Relaxed structures: Pm-3m TlCl(100) on I-4 Cu2ZnSnS4(001)

4 cells of TlCl(100) on 2 of Cu2ZnSnS4(001), with [010] along [110]; the film is strained by +0.5% and +0.5% in the plane and −0.3% along its normal. The learned potential PET-MAD placed the film on the substrate, for up to three pairs of terminations. DFT then relaxed up to 6 Å on each side of the interface, with the rest of the substrate held and the rest of the film rigid, and the same atoms of each slab alone.

The interface (20 Cl, 20 Cu, 40 S, 10 Sn, 20 Tl and 10 Zn atoms), relaxed in r2SCAN+rVV10:
120
Lattice="5.3958 5.3958 0 -5.3958 5.3958 0 0 0 60.48" pbc="T T F"
Sn -2.011 4.812 7.421
Cu -0.123 2.827 8.34
S 1.45 4.235 8.539
S 3.944 6.588 8.54
S -4.053 4.078 8.641
S -1.204 6.821 8.622
Zn 2.673 2.724 9.711
Cu 0.039 0.102 9.812
Zn 2.616 7.963 9.796
Cu -0.026 5.345 9.873
S -1.45 4.073 11.227
S 4.023 4.155 11.157
S 1.371 6.588 11.246
S -3.949 6.685 11.211
Sn -0.009 8.102 12.537
Sn 0.007 2.693 12.553
Cu -2.689 5.389 12.595
Cu 2.738 5.356 12.589
S -3.968 4.091 13.987
S 1.427 4.091 13.987
S -1.427 6.701 13.987
S 3.968 6.701 13.987
Zn 0 0 15.287
Cu -2.698 2.698 15.287
Cu 2.698 2.698 15.287
Zn 0 5.396 15.287
S 1.305 1.427 16.587
S -1.305 3.968 16.587
S 1.305 6.823 16.587
S -1.305 9.364 16.587
Cu 0 2.698 17.979
Sn -2.698 5.396 17.979
Sn 2.698 5.396 17.979
Cu 0 8.094 17.979
S -1.27 1.393 19.372
S 1.27 4.003 19.372
S -1.27 6.789 19.372
S 1.27 9.399 19.372
Cu 0 0 20.672
Zn -2.698 2.698 20.672
Zn 2.698 2.698 20.672
Cu 0 5.396 20.672
S -1.393 4.125 21.971
S 4.003 4.125 21.971
S -4.003 6.666 21.971
S 1.393 6.666 21.971
Sn 0 2.698 23.364
Cu -2.698 5.396 23.364
Cu 2.698 5.396 23.364
Sn 0 8.094 23.364
S -3.968 4.091 24.756
S 1.427 4.091 24.756
S -1.427 6.701 24.756
S 3.968 6.701 24.756
Zn 0 0 26.056
Cu -2.698 2.698 26.056
Cu 2.698 2.698 26.056
Zn 0 5.396 26.056
S 1.305 1.427 27.356
S -1.305 3.968 27.356
S 1.305 6.823 27.356
S -1.305 9.364 27.356
Cu 0.046 2.745 28.733
Cu -0.029 8.055 28.75
Sn -2.691 5.398 28.77
Sn 2.682 5.386 28.77
S -1.263 1.447 30.06
S 1.242 9.397 30.099
S 1.263 3.982 30.193
S -1.252 6.749 30.189
Cu 0.001 0.074 31.35
Zn 2.658 8.07 31.399
Zn -2.646 8.079 31.546
Cu 0.017 5.34 31.581
S 4.086 4.181 32.638
S 1.269 1.365 32.748
S 1.497 6.572 32.723
S -1.441 4.001 32.844
Cu -2.868 5.292 33.937
Tl 0.694 8.663 34.138
Sn -0.929 1.807 34.205
Tl 1.929 4.153 34.689
Cl -3.302 6.041 36.07
Cl -0.705 3.444 36.378
Cl 1.875 6.543 36.508
Cl -0.847 8.991 36.462
Tl -0.797 6.295 38.092
Tl -0.846 0.88 38.247
Tl -3.488 3.684 38.233
Tl 1.886 3.593 38.36
Cl -0.781 3.587 40.123
Cl 1.916 6.269 40.138
Cl -3.496 6.353 40.122
Cl -0.799 8.966 40.146
Tl -0.794 0.898 42.019
Tl -3.492 3.596 42.019
Tl 1.904 3.596 42.019
Tl -0.794 6.294 42.019
Cl -0.794 3.596 43.911
Cl -3.492 6.294 43.911
Cl 1.904 6.294 43.911
Cl -0.794 8.992 43.911
Tl -0.794 0.898 45.802
Tl -3.492 3.596 45.802
Tl 1.904 3.596 45.802
Tl -0.794 6.294 45.802
Cl -0.794 3.596 47.694
Cl -3.492 6.294 47.694
Cl 1.904 6.294 47.694
Cl -0.794 8.992 47.694
Tl -0.803 0.893 49.362
Tl -0.803 6.289 49.362
Tl -3.499 3.594 49.907
Tl 1.897 3.594 49.907
Cl -0.795 3.594 51.59
Cl -3.493 6.3 51.587
Cl 1.903 6.3 51.587
Cl -0.795 8.989 51.59
Tl -0.795 0.891 53.067
Tl -0.795 6.287 53.067

The strained slab of Pm-3m TlCl(100) alone (20 Cl and 20 Tl atoms), relaxed in r2SCAN+rVV10:
40
Lattice="5.3958 5.3958 0 -5.3958 5.3958 0 0 0 32" pbc="T T F"
Tl -3.525 3.597 6.9
Tl 1.873 3.603 6.901
Cl -0.826 3.599 8.34
Cl -3.523 6.298 8.335
Cl 1.872 6.299 8.349
Cl -0.826 8.995 8.345
Tl -0.817 0.901 9.997
Tl -0.834 6.29 9.997
Tl -3.526 3.585 10.544
Tl 1.876 3.6 10.544
Cl -0.823 3.597 12.215
Cl -3.52 6.295 12.214
Cl 1.875 6.294 12.216
Cl -0.824 8.993 12.216
Tl -0.822 0.898 14.123
Tl -3.519 3.596 14.123
Tl 1.876 3.596 14.123
Tl -0.822 6.294 14.123
Cl -0.822 3.596 16.015
Cl -3.519 6.294 16.015
Cl 1.876 6.294 16.015
Cl -0.822 8.992 16.015
Tl -0.822 0.898 17.907
Tl -3.519 3.596 17.907
Tl 1.876 3.596 17.907
Tl -0.822 6.294 17.907
Cl -0.822 3.596 19.799
Cl -3.519 6.294 19.799
Cl 1.876 6.294 19.799
Cl -0.822 8.992 19.799
Tl -0.831 0.894 21.466
Tl -0.831 6.289 21.466
Tl -3.527 3.594 22.011
Tl 1.869 3.594 22.011
Cl -0.822 3.594 23.695
Cl -3.521 6.3 23.692
Cl 1.875 6.3 23.692
Cl -0.822 8.99 23.695
Tl -0.822 0.892 25.172
Tl -0.822 6.287 25.172

The interface (20 Cl, 20 Cu, 40 S, 10 Sn, 20 Tl and 10 Zn atoms), relaxed in r2SCAN+rVV10:
120
Lattice="5.3958 5.3958 0 -5.3958 5.3958 0 0 0 60.48" pbc="T T F"
Cu 2.668 2.717 7.478
Zn 0.033 10.752 7.65
S -1.291 3.991 8.038
S 1.276 6.786 8.033
S 1.306 1.464 8.434
S -1.312 9.31 8.429
Sn -2.445 5.202 9.625
Sn 2.458 5.595 9.616
Cu 0.237 7.917 9.648
Cu -0.228 2.874 9.651
S -1.304 1.371 11.022
S 1.247 4.002 11.019
S -1.238 6.794 11.025
S 1.303 9.428 11.018
Zn -2.701 2.701 12.328
Zn 2.698 2.699 12.299
Cu 0.001 5.392 12.342
Cu 5.391 5.397 12.311
S -1.393 4.125 13.618
S 4.003 4.125 13.618
S -4.003 6.666 13.618
S 1.393 6.666 13.618
Sn 0 2.698 15.011
Cu -2.698 5.396 15.011
Cu 2.698 5.396 15.011
Sn 0 8.094 15.011
S -3.968 4.091 16.403
S 1.427 4.091 16.403
S -1.427 6.701 16.403
S 3.968 6.701 16.403
Zn 0 0 17.703
Cu -2.698 2.698 17.703
Cu 2.698 2.698 17.703
Zn 0 5.396 17.703
S 1.305 1.427 19.003
S -1.305 3.968 19.003
S 1.305 6.823 19.003
S -1.305 9.364 19.003
Cu 0 2.698 20.395
Sn -2.698 5.396 20.395
Sn 2.698 5.396 20.395
Cu 0 8.094 20.395
S -1.27 1.393 21.788
S 1.27 4.003 21.788
S -1.27 6.789 21.788
S 1.27 9.399 21.788
Cu 0 0 23.088
Zn -2.698 2.698 23.088
Zn 2.698 2.698 23.088
Cu 0 5.396 23.088
S -1.393 4.125 24.387
S 4.003 4.125 24.387
S -4.003 6.666 24.387
S 1.393 6.666 24.387
Sn 0 2.698 25.78
Cu -2.698 5.396 25.78
Cu 2.698 5.396 25.78
Sn 0 8.094 25.78
S -3.968 4.091 27.172
S 1.427 4.091 27.172
S -1.427 6.701 27.172
S 3.968 6.701 27.172
Cu -2.687 2.703 28.467
Cu 2.692 2.697 28.478
Zn 0.011 5.39 28.462
Zn 5.385 5.404 28.486
S 1.269 1.465 29.792
S -1.232 3.906 29.767
S 1.314 6.827 29.756
S -1.349 9.393 29.788
Sn -2.619 5.423 31.038
Cu -0.02 8.075 31.104
Sn 2.611 5.371 31.217
Cu 0.033 2.726 31.324
S 1.266 9.476 32.401
S -1.333 6.824 32.49
S -1.297 1.344 32.657
S 1.333 3.989 32.756
Zn -2.752 2.757 33.603
Cu -0.041 5.429 33.669
Tl -3.781 6.553 34.465
Tl -1.208 9.267 34.462
Cl -0.587 5.95 35.845
Cl 2.182 8.596 35.753
Cl 2.033 3.384 36.533
Cl 4.724 6.061 36.525
Tl -0.721 3.448 37.925
Tl 1.932 6.125 37.918
Tl -3.366 6.088 38.226
Tl -0.684 8.78 38.229
Cl -0.616 0.629 40.035
Cl -3.336 3.349 40.007
Cl 2.077 3.33 40.022
Cl -0.644 6.044 40.019
Tl -0.624 3.333 41.896
Tl -3.321 6.031 41.896
Tl 2.074 6.031 41.896
Tl -0.624 8.729 41.896
Cl -0.624 0.635 43.788
Cl -3.321 3.333 43.788
Cl 2.074 3.333 43.788
Cl -0.624 6.031 43.788
Tl -0.624 3.333 45.679
Tl -3.321 6.031 45.679
Tl 2.074 6.031 45.679
Tl -0.624 8.729 45.679
Cl -0.624 0.635 47.571
Cl -3.321 3.333 47.571
Cl 2.074 3.333 47.571
Cl -0.624 6.031 47.571
Tl -3.331 6.026 49.239
Tl 2.065 6.026 49.239
Tl -0.631 3.331 49.784
Tl -0.631 8.726 49.784
Cl -0.625 0.641 51.464
Cl -3.322 3.33 51.467
Cl 2.073 3.33 51.467
Cl -0.625 6.037 51.464
Tl -3.322 6.024 52.944
Tl 2.073 6.024 52.944
